Relaxed surfaces of CdAs2 (I4122)

Miller indices refer to the conventional cell with roughly a = 8.0 Å, c = 4.7 Å. A slab's termination, or an adsorbate's site, needn't be the most stable one. Unless it was free, the lattice is the bulk crystal's, which may come from another functional.

A (211) slab (20 As and 10 Cd atoms), relaxed in r2SCAN+rVV10 with the first 9 atoms held:
30
Lattice="6.0131 0 0 -2.713 8.5029 0 0 0 27.0141" pbc="T T F"
As -1.055 6.48 11.23
Cd 1.198 5.066 11.418
As 1.642 8.299 12.794
Cd 4.204 3.26 13.519
As -1.507 5.909 13.544
As 2.094 6.098 13.707
As -0.15 1.237 14.032
Cd -0.611 8.327 14.22
As 2.546 3.057 15.596
As 5.08 2.052 6.808
As 2.86 8.256 7.231
As 0.655 3.316 8.124
As -1.049 8.16 8.131
Cd -0.583 5.6 8.211
Cd 3.007 1.949 8.434
As 3.382 5.125 9.912
As 0.2 2.75 10.484
Cd 0.221 0.134 10.79
As 3.805 2.896 10.809
As 5.405 0.655 16.35
As 2.976 0.837 16.543
Cd 2.34 6.487 16.454
As 4.066 4.47 16.879
Cd 0.381 3.069 17.218
As 0.831 6.283 18.662
Cd 4.135 1.379 19.151
As 3.579 3.948 19.241
Cd -1.661 6.76 19.296
As 1.169 4.015 19.54
As 2.128 7.644 20.246

A (110) slab (24 As and 12 Cd atoms), relaxed in r2SCAN+rVV10:
36
Lattice="4.6638 0 0 0 11.085 0 0 0 31.0075" pbc="T T F"
Cd 0 0 7.58
As 0.694 4.549 8.663
As 3.97 6.536 8.663
As 1.901 1.154 8.818
As 2.763 9.931 8.818
Cd 3.641 3.03 9.903
Cd 1.022 8.055 9.903
As 0.574 1.084 10.898
As 1.695 4.494 10.904
As 2.968 6.591 10.904
As 4.09 10.001 10.898
Cd 2.332 0 12.643
Cd 0 5.543 12.694
As 4.077 1.067 14.394
As 0.587 10.018 14.394
As 2.925 4.482 14.458
As 1.739 6.603 14.458
Cd 1.16 2.771 15.504
Cd 3.504 8.314 15.504
As 2.925 1.061 16.55
As 1.739 10.024 16.55
As 4.077 4.475 16.614
As 0.587 6.61 16.614
Cd 0 0 18.314
Cd 2.332 5.543 18.365
As 1.695 1.048 20.103
As 0.574 4.459 20.109
As 4.09 6.626 20.109
As 2.968 10.037 20.103
Cd 3.641 2.513 21.104
Cd 1.022 8.573 21.104
As 1.901 4.388 22.189
As 2.763 6.697 22.189
As 0.694 0.993 22.345
As 3.97 10.092 22.345
Cd 0 5.543 23.427

A (211) slab (40 As and 20 Cd atoms), relaxed in r2SCAN+rVV10 with the first 22 atoms held:
60
Lattice="8.9252 0 0 3.6556 11.4571 0 0 0 28.3907" pbc="T T F"
Cd 3.656 0.732 12.094
As 7.915 5.368 12.118
Cd 5.483 6.461 12.094
As 9.742 11.097 12.118
As 7.001 1.88 12.281
As 8.829 7.609 12.281
As 3.052 5.496 12.607
As 4.88 11.224 12.607
Cd 9.946 3.779 12.794
Cd 11.774 9.508 12.794
As 3.966 2.374 14.171
As 5.794 8.103 14.171
As 0.817 0.371 14.92
Cd 7.311 1.464 14.896
As 2.645 6.1 14.92
Cd 9.139 7.193 14.896
As 1.731 2.612 15.083
As 3.559 8.341 15.083
As 4.88 0.499 15.409
As 6.708 6.228 15.409
Cd 4.676 4.512 15.596
Cd 6.504 10.24 15.596
Cd 4.959 8.786 8.005
As 5.594 0.961 8.434
As 7.545 6.486 8.351
As 4.316 4.529 8.584
As 3.355 1.25 9.28
As 5.307 6.55 9.343
As 6.243 10.48 9.59
Cd 2.048 5.026 9.692
As 10.053 10.548 9.717
Cd 3.674 11.004 9.685
As 8.361 4.709 9.778
Cd 8.248 8.555 9.781
Cd 6.18 3.071 9.938
As 9.233 1.659 11.332
As 11.066 7.361 11.309
As 7.607 3.129 16.991
As 9.405 8.863 17
As 4.482 1.133 17.738
As 6.264 6.846 17.733
Cd 1.98 1.943 17.793
Cd 3.831 7.976 17.796
As 5.353 3.387 17.88
As 7.176 9.101 17.959
As 10.316 6.981 18.271
As 8.434 1.28 18.355
Cd 8.282 5.189 18.58
Cd 10.065 10.927 18.627
As 2.163 3.755 19.944
As 4.08 9.59 20.016
Cd 5.747 3.012 20.527
Cd 7.294 7.904 20.514
As 9.921 7.637 20.608
As 8.086 1.887 20.705
As 10.768 9.894 20.931
As 8.942 4.162 20.98
Cd 3.246 6.345 21.253
As 5.025 8.202 21.726
As 3.62 3.811 21.783

A (211) slab (40 As and 20 Cd atoms), relaxed in r2SCAN+rVV10 with the first 22 atoms held:
60
Lattice="8.9252 0 0 3.6556 11.4571 0 0 0 28.3907" pbc="T T F"
Cd 3.656 0.732 12.094
As 7.915 5.368 12.118
Cd 5.483 6.461 12.094
As 9.742 11.097 12.118
As 7.001 1.88 12.281
As 8.829 7.609 12.281
As 3.052 5.496 12.607
As 4.88 11.224 12.607
Cd 9.946 3.779 12.794
Cd 11.774 9.508 12.794
As 3.966 2.374 14.171
As 5.794 8.103 14.171
As 0.817 0.371 14.92
Cd 7.311 1.464 14.896
As 2.645 6.1 14.92
Cd 9.139 7.193 14.896
As 1.731 2.612 15.083
As 3.559 8.341 15.083
As 4.88 0.499 15.409
As 6.708 6.228 15.409
Cd 4.676 4.512 15.596
Cd 6.504 10.24 15.596
Cd 5.038 8.783 7.933
As 5.592 0.957 8.432
As 7.543 6.49 8.355
As 4.317 4.54 8.583
As 3.356 1.256 9.294
As 5.298 6.564 9.343
As 6.235 10.478 9.556
Cd 2.045 5.034 9.686
As 10.054 10.547 9.721
Cd 3.675 10.982 9.697
As 8.36 4.711 9.778
Cd 8.246 8.56 9.784
Cd 6.192 3.063 9.925
As 9.233 1.658 11.332
As 11.066 7.362 11.31
As 7.603 3.126 16.999
As 9.41 8.862 16.999
As 4.479 1.13 17.739
As 6.267 6.85 17.73
Cd 1.975 1.943 17.793
Cd 3.831 7.962 17.786
As 5.346 3.384 17.881
As 7.181 9.102 17.957
As 10.319 6.981 18.274
As 8.429 1.282 18.371
Cd 8.281 5.196 18.572
Cd 10.068 10.926 18.625
As 2.147 3.752 19.947
As 4.103 9.572 19.996
Cd 5.732 3.021 20.527
Cd 7.312 7.901 20.513
As 9.938 7.653 20.61
As 8.074 1.907 20.722
As 10.798 9.905 20.926
As 8.924 4.183 20.979
Cd 3.248 6.34 21.268
As 5.037 8.2 21.714
As 3.601 3.803 21.785

A (411) slab (24 As and 12 Cd atoms), relaxed in r2SCAN+rVV10 with the first 14 atoms held:
36
Lattice="8.9252 0 0 -0.2137 9.1184 0 0 0 24.3848" pbc="T T F"
Cd 0.807 7.353 10.153
As 4.152 6.332 10.711
As 3.859 0.98 10.916
As 8.722 1.382 11.223
As 6.387 7.081 11.284
Cd 7.097 4.519 11.473
Cd 6.29 0.535 11.913
As 0.497 8.632 12.471
As 0.203 3.28 12.676
As 2.945 0.263 13.045
As 5.066 3.681 12.983
Cd 3.442 6.819 13.234
Cd 2.635 2.834 13.674
As 5.98 1.814 14.232
As 5.281 2.55 6.924
As 2.061 4.893 7.059
As 3.04 2.679 7.458
As 6.891 5.905 7.559
Cd 4.409 5.432 8.087
Cd 5.654 0.339 8.228
As 7.605 3.999 8.877
As 7.278 7.758 9.087
As 0.987 4.789 9.265
As 3.248 8.221 9.426
Cd 1.907 2.418 9.913
As 5.382 5.602 14.529
Cd 7.925 5.408 14.626
As 8.193 2.613 14.86
As 1.442 6.052 14.895
Cd 0.173 0.162 15.113
As 2.267 4.091 16.096
Cd 3.192 8.844 16.259
As 5.797 0.609 16.391
As 4.312 5.263 16.733
As 1.032 7.617 16.756
Cd 5.21 2.946 17.086

A (411) slab (24 As and 12 Cd atoms), relaxed in r2SCAN+rVV10 with the first 16 atoms held:
36
Lattice="8.9252 0 0 -0.2137 9.1184 0 0 0 25.6335" pbc="T T F"
As 1.411 5.981 10.711
As 8.215 2.562 10.772
Cd 0 0 10.962
Cd 7.904 5.134 11.402
As 2.325 4.113 11.96
As 1.818 7.88 12.164
As 4.559 4.862 12.533
As 6.68 8.281 12.471
Cd 5.27 2.3 12.722
Cd 4.249 7.434 13.162
As 7.594 6.413 13.72
As 7.301 1.061 13.925
As 3.238 1.462 14.232
As 0.904 7.162 14.293
Cd 1.614 4.6 14.483
Cd 0.807 0.615 14.923
Cd 7.105 3.815 7.847
As 8.344 0.579 8.038
As 0.99 8.243 8.107
As 3.247 0.291 8.431
As 0.404 2.766 8.525
As 4.818 3.669 8.95
Cd 3.73 7.347 9.761
Cd 2.682 2.216 10.133
As 5.9 1.783 10.153
As 5.477 5.54 10.357
As 3.865 8.644 15.506
As 3.561 3.352 15.793
Cd 6.095 3.059 16.041
As 6.287 0.322 16.055
As 8.549 3.754 16.133
Cd 7.462 7.251 16.417
As 0.484 1.774 17.334
As 2.762 2.466 17.923
As 8.078 5.337 18
Cd 1.608 4.749 18.373

A (100) slab (32 As and 16 Cd atoms), relaxed in r2SCAN+rVV10:
48
Lattice="7.8383 0 0 0 9.3276 0 0 0 30.0566" pbc="T T F"
As 1.913 3.286 7.328
As 2.006 7.208 7.328
Cd 3.533 1.317 7.502
Cd 0.387 9.176 7.502
As 0.475 2.005 8.886
As 3.567 4.256 8.869
As 0.352 6.237 8.869
As 3.444 8.488 8.886
As 1.96 0.583 10.344
As 1.96 5.247 10.439
Cd 3.985 2.405 10.771
Cd 7.772 8.089 10.771
Cd 0.101 3.526 11.18
Cd 3.818 6.968 11.18
As 5.879 0.583 11.466
As 5.879 5.247 11.504
As 7.408 1.69 13.002
As 4.351 4.035 12.982
As 7.406 6.459 12.982
As 4.349 8.804 13.002
As 5.886 2.897 14.493
As 5.871 7.597 14.493
Cd 0.015 4.681 14.954
Cd 3.904 5.813 14.954
Cd 7.823 0.017 15.103
Cd 3.935 1.149 15.103
As 1.967 2.933 15.564
As 1.952 7.56 15.564
As 0.432 1.795 17.075
As 3.489 4.14 17.055
As 0.43 6.353 17.055
As 3.487 8.699 17.075
As 1.96 0.583 18.553
As 1.96 5.247 18.591
Cd 4.02 2.304 18.877
Cd 7.737 8.19 18.877
Cd 0.066 3.425 19.286
Cd 3.853 7.069 19.286
As 5.879 0.583 19.618
As 5.879 5.247 19.712
As 7.486 1.574 21.187
As 4.394 3.824 21.17
As 7.364 6.669 21.17
As 4.271 8.92 21.187
Cd 7.452 4.513 22.555
Cd 4.306 5.981 22.555
As 5.832 2.544 22.729
As 5.925 7.95 22.729

A (110) slab (24 As and 12 Cd atoms), relaxed in r2SCAN+rVV10 with the first 14 atoms held:
36
Lattice="6.0131 0 0 2.3958 8.5976 0 0 0 31.0075" pbc="T T F"
Cd 5.109 2.149 12.733
Cd 3.3 6.448 12.733
As 0.754 0.95 14.44
As 3.45 3.349 14.44
As 4.959 5.249 14.44
As 7.655 7.648 14.44
Cd 3.007 0 15.504
Cd 1.198 4.299 15.504
As 6.315 2.024 16.567
As 3.902 2.274 16.567
As 4.506 6.323 16.567
As 2.094 6.573 16.567
Cd 0 0 18.275
Cd 4.204 4.299 18.275
Cd 0.009 0.006 7.752
As 5.774 3.257 8.728
As 2.64 5.341 8.727
As 4.208 1.404 8.827
As 4.207 7.192 8.829
Cd 1.863 2.236 9.972
Cd 6.552 6.362 9.973
As 4.79 0.171 10.909
As 3.62 8.428 10.91
As 5.421 4.163 10.976
As 2.993 4.435 10.975
As 4.418 1.138 20.075
As 5.806 3.167 20.074
As 2.551 5.476 20.101
As 4.053 7.421 20.1
Cd 2.101 2.144 20.503
Cd 6.307 6.447 21.331
As 1.146 0.135 22.186
As 3.063 4.159 22.186
As 4.732 0.229 22.301
As 5.49 4.068 22.302
Cd 3.302 6.446 23.234

A (110) slab (32 As and 16 Cd atoms), relaxed in r2SCAN+rVV10 with the first 14 atoms held:
48
Lattice="6.0131 0 0 2.3958 8.5976 0 0 0 36.5501" pbc="T T F"
Cd 3.007 0 15.504
Cd 1.198 4.299 15.504
As 6.315 2.024 16.567
As 3.902 2.274 16.567
As 4.506 6.323 16.567
As 2.094 6.573 16.567
Cd 0 0 18.275
Cd 4.204 4.299 18.275
As 4.355 1.2 19.983
As 5.863 3.099 19.983
As 2.546 5.498 19.983
As 4.054 7.398 19.983
Cd 2.102 2.149 21.046
Cd 6.307 6.448 21.046
Cd 6.012 0.001 7.691
As 5.767 3.26 8.658
As 2.64 5.34 8.658
As 4.204 1.405 8.765
As 4.203 7.195 8.766
Cd 1.855 2.235 9.897
Cd 6.552 6.364 9.898
As 4.789 0.169 10.847
As 3.62 8.431 10.848
As 5.418 4.168 10.909
As 2.991 4.431 10.908
Cd 5.136 2.153 12.654
Cd 3.274 6.445 12.654
As 0.754 0.953 14.414
As 3.455 3.339 14.409
As 4.953 5.258 14.409
As 7.655 7.645 14.414
As 4.803 0.138 22.147
As 5.414 4.174 22.131
As 2.994 4.424 22.131
As 3.606 8.459 22.147
Cd 5.04 2.2 23.896
Cd 3.367 6.398 23.897
As 0.687 1.022 25.648
As 7.721 7.577 25.648
As 3.439 3.337 25.734
As 4.969 5.261 25.735
Cd 3.006 0.001 26.082
Cd 1.199 4.301 26.984
As 3.97 2.002 27.804
As 4.439 6.599 27.804
As 6.398 1.902 27.893
As 2.011 6.699 27.893
Cd 4.207 4.3 28.842
